Relaxed crystal structures

Co3Si (P63/mmc), relaxed in r2SCAN:
{"group": "P6_3/mmc", "cell": {"a": 4.908, "c": 4.06}, "sites": [["Co", "6h", 0.8311, 0.6622, 0.25], ["Si", "2c", "1/3", "2/3", 0.25]]}

Co3Si (Fm-3m), no spin, relaxed in r2SCAN:
{"group": "Fm-3m", "cell": {"a": 5.473}, "sites": [["Co", "4a", 0, 0, 0], ["Co", "8c", 0.25, 0.25, 0.25], ["Si", "4b", 0.5, 0.5, 0.5]]}

Co3Pt (Amm2), relaxed in r2SCAN:
{"group": "Amm2", "cell": {"a": 8.258, "b": 7.824, "c": 4.459}, "sites": [["Co", "2a", 0, 0, 0], ["Co", "4d", 0, 0.3246, 0.0284], ["Pt", "2b", 0.5, 0, 1.0039], ["Co", "4e", 0.5, 0.3278, 0.0158], ["Pt", "4c", 0.2419, 0, 0.3593], ["Co", "8f", 0.2441, 0.33, 0.3538]]}

Co3Ir (Amm2), relaxed in r2SCAN:
{"group": "Amm2", "cell": {"a": 8.256, "b": 7.722, "c": 4.436}, "sites": [["Co", "2a", 0, 0, 0], ["Co", "4d", 0, 0.3269, 0.0183], ["Ir", "2b", 0.5, 0, 0.0091], ["Co", "4e", 0.5, 0.3312, 0.0157], ["Ir", "4c", 0.2425, 0, 0.3519], ["Co", "8f", 0.2474, 0.3317, 0.3472]]}

Co3Ir (P2/m), relaxed in r2SCAN:
{"group": "P2/m", "cell": {"a": 4.389, "b": 2.622, "c": 8.191, "beta": 89.72}, "sites": [["Ir", "2m", 0.1729, 0, 0.1303], ["Co", "2n", 0.6661, 0.5, 0.1346], ["Co", "2m", 0.8171, 0, 0.3784], ["Co", "2n", 0.3247, 0.5, 0.3828]]}

Co3Ir (P-1), relaxed in r2SCAN:
{"group": "P-1", "cell": {"a": 8.226, "b": 5.115, "c": 4.479, "alpha": 90.05, "beta": 90.05, "gamma": 90.06}, "sites": [["Ir", "2i", 0.1334, -0.0002, 0.1647], ["Ir", "2i", 0.1303, 0.743, 0.6621], ["Co", "2i", 0.1278, 0.4972, 0.1647], ["Co", "2i", 0.1331, 0.2542, 0.667], ["Co", "2i", 0.3852, 0.0014, 0.8308], ["Co", "2i", 0.3829, 0.7437, 0.3338], ["Co", "2i", 0.3782, 0.4954, 0.8411], ["Co", "2i", 0.3806, 0.257, 0.3367]]}

Co3Ir (P2/c), relaxed in r2SCAN:
{"group": "P2/c", "cell": {"a": 8.443, "b": 5.091, "c": 4.468, "beta": 100.49}, "sites": [["Ir", "4g", 0.1357, 0.1322, 0.9633], ["Co", "4g", 0.1268, 0.6194, 0.9586], ["Co", "4g", 0.3864, 0.1296, 0.3775], ["Co", "4g", 0.3809, 0.6174, 0.366]]}

Co3Ir (P21/m), relaxed in r2SCAN:
{"group": "P2_1/m", "cell": {"a": 4.383, "b": 2.625, "c": 8.238, "beta": 89.43}, "sites": [["Ir", "2e", 0.0728, 0.25, 0.1336], ["Co", "2e", 0.5703, 0.75, 0.126], ["Co", "2e", 0.9178, 0.75, 0.3869], ["Co", "2e", 0.4343, 0.25, 0.3785]]}

Co3Ir (C2/m), relaxed in r2SCAN:
{"group": "I2/m", "cell": {"a": 4.371, "b": 2.638, "c": 16.462, "beta": 89.97}, "sites": [["Ir", "4i", 0.1727, 0, 0.1834], ["Co", "4i", 0.8254, 0, 0.3134], ["Co", "4i", 0.1831, 0, 0.444], ["Co", "4i", 0.8074, 0, 0.062]]}

Co3Rh (C2/m), relaxed in r2SCAN:
{"group": "I2/m", "cell": {"a": 4.175, "b": 2.757, "c": 16.489, "beta": 87.47}, "sites": [["Rh", "4i", 0.208, 0, 0.1796], ["Co", "4i", 0.7945, 0, 0.3091], ["Co", "4i", 0.2287, 0, 0.4492], ["Co", "4i", 0.7653, 0, 0.0685]]}

Co3Rh (C2/m), no spin, relaxed in r2SCAN:
{"group": "I2/m", "cell": {"a": 4.321, "b": 2.541, "c": 16.088, "beta": 89.57}, "sites": [["Rh", "4i", 0.1631, 0, 0.1831], ["Co", "4i", 0.8335, 0, 0.315], ["Co", "4i", 0.1652, 0, 0.4417], ["Co", "4i", 0.8245, 0, 0.06]]}
